Relaxed structures: SrSn0.25Ti0.75O3/La0.5Bi0.5Al0.5Ga0.5O3 on SrTiO3(001)

Each layer is strained to the substrate's lattice, and an alloy is one ordered cell. In a superlattice, the layers' middles were held while the interfaces relaxed.

Bulk La0.5Bi0.5Al0.5Ga0.5O3, strained in its (001) plane, started from a⁻a⁻c⁻ tilts (La0.5Bi0.5Al0.5Ga0.5O3), relaxed in r2SCAN:
{"group": "P-1", "cell": {"a": 5.524, "b": 5.524, "c": 7.581, "alpha": 90.03, "beta": 90.76, "gamma": 90.0}, "sites": [["Al", "1a", 0, 0, 0], ["Al", "1h", 0.5, 0.5, 0.5], ["Bi", "2i", 0.4505, 0.0104, 0.2438], ["Ga", "1b", 0, 0, 0.5], ["Ga", "1e", 0.5, 0.5, 0], ["La", "2i", 0.0116, 0.4977, 0.7455], ["O", "2i", 0.0284, 0.0543, 0.2439], ["O", "2i", 0.2092, 0.7203, 0.0288], ["O", "2i", 0.2311, 0.2786, 0.523], ["O", "2i", 0.268, 0.7602, 0.4679], ["O", "2i", 0.2836, 0.2059, 0.9736], ["O", "2i", 0.4981, 0.5635, 0.7472]]}

A superlattice of the two layers (6 Al, 6 Bi, 5 Ga, 5 La, 72 O, 3 Sn, 13 Sr and 10 Ti atoms), relaxed in r2SCAN:
120
Lattice="5.524 0 0 0 5.524 0 -0.0075 -0.278 46.7318" pbc="T T T"
O 4.164 4.155 0.102
O 4.185 1.357 0.176
O 0.271 0.137 1.814
Bi 5.426 2.409 1.806
La 2.76 5.475 1.836
O 2.523 2.736 1.883
O 4.243 1.484 3.499
O 3.947 4.254 3.593
Al 2.738 2.732 3.76
Ga 0.01 5.451 3.758
O 1.571 1.2 3.927
O 1.305 3.972 4.017
La 2.746 -0.016 5.628
O 3.114 2.673 5.645
Bi 5.466 2.959 5.735
O 5.225 5.296 5.717
O 1.137 1.467 7.378
O 1.54 4.268 7.358
Ga 2.759 2.662 7.579
Al 5.521 5.424 7.579
O 3.979 1.055 7.8
O 4.382 3.856 7.78
O 0.298 0.031 9.428
Bi 0.051 2.362 9.426
O 2.407 2.649 9.495
La 2.772 5.332 9.508
O 4.193 1.33 11.122
O 3.983 4.097 11.193
Al 2.758 2.611 11.369
Ga 5.52 5.373 11.369
O 1.532 1.126 11.544
O 1.323 3.892 11.615
O 3.109 2.574 13.242
La 2.744 5.414 13.229
Bi 5.465 2.861 13.311
O 5.217 5.192 13.31
O 1.101 1.391 14.961
O 1.551 4.187 14.992
Ga 2.785 2.55 15.146
Al 5.491 5.343 15.154
O 3.904 0.898 15.319
O 4.402 3.73 15.343
O 0.213 -0.039 16.997
Bi 0.141 2.338 17.001
O 2.454 2.507 17.056
La 2.757 5.24 17.093
O 3.948 4.003 18.817
O 4.265 1.339 18.858
Ga 0.003 5.309 18.923
O 1.559 0.987 19.038
Al 2.684 2.503 18.958
O 1.169 3.678 18.993
Bi 5.246 2.719 20.606
O 5.332 5.028 20.845
O 2.972 2.599 20.85
Sr 2.704 5.298 20.871
O 1.185 1.378 22.706
O 3.851 0.908 22.918
Ti 2.731 2.502 22.881
O 1.647 4.09 22.88
Sn 5.505 5.273 22.866
O 4.342 3.6 22.981
O 2.671 2.448 24.86
Sr -0.001 2.479 24.895
Sr 2.761 5.241 24.915
O 0.069 5.321 24.904
O 4.212 1.187 26.822
Ti 2.751 2.475 26.837
O 1.295 3.788 26.843
O 4.062 3.941 26.776
Ti 0.001 5.246 26.83
O 1.459 1.025 26.891
O 2.776 2.505 28.802
Sr 5.514 2.485 28.757
Sr 2.761 5.239 28.76
O 5.486 5.233 28.762
O 3.854 0.892 30.801
O 1.161 1.385 30.798
Ti 2.754 2.485 30.8
O 4.348 3.585 30.802
O 1.654 4.078 30.798
Sn 5.516 5.247 30.8
O 2.752 2.485 32.807
Sr 5.517 2.485 32.849
O -0.005 5.247 32.845
Sr 2.754 5.247 32.849
O 1.464 1.015 34.785
O 4.224 1.194 34.781
Ti 2.754 2.485 34.783
O 1.284 3.775 34.784
O 4.045 3.955 34.781
Ti 5.516 5.247 34.783
Sr 5.516 2.485 36.716
Sr 2.755 5.247 36.716
O 5.514 5.247 36.721
O 2.757 2.485 36.759
O 1.156 1.388 38.749
O 1.659 4.079 38.743
O 3.852 0.893 38.802
Ti 2.74 2.485 38.755
O 4.341 3.581 38.797
Sn 5.516 5.244 38.791
O 2.675 2.484 40.796
Sr 5.512 2.475 40.846
O 0.065 5.23 40.839
Sr 2.745 5.239 40.843
O 4.167 1.142 42.704
Ti 2.756 2.483 42.731
O 4.068 3.904 42.713
Ti 5.503 5.243 42.838
O 1.407 1.051 42.852
O 1.315 3.803 42.872
O 2.905 2.455 44.745
Sr 5.494 2.471 44.737
Sr 2.746 5.251 44.71
O 5.362 5.245 44.753
O 1.355 1.108 46.546
Ti 2.671 2.521 46.642
O 1.408 3.929 46.554
Al 0 5.193 46.632
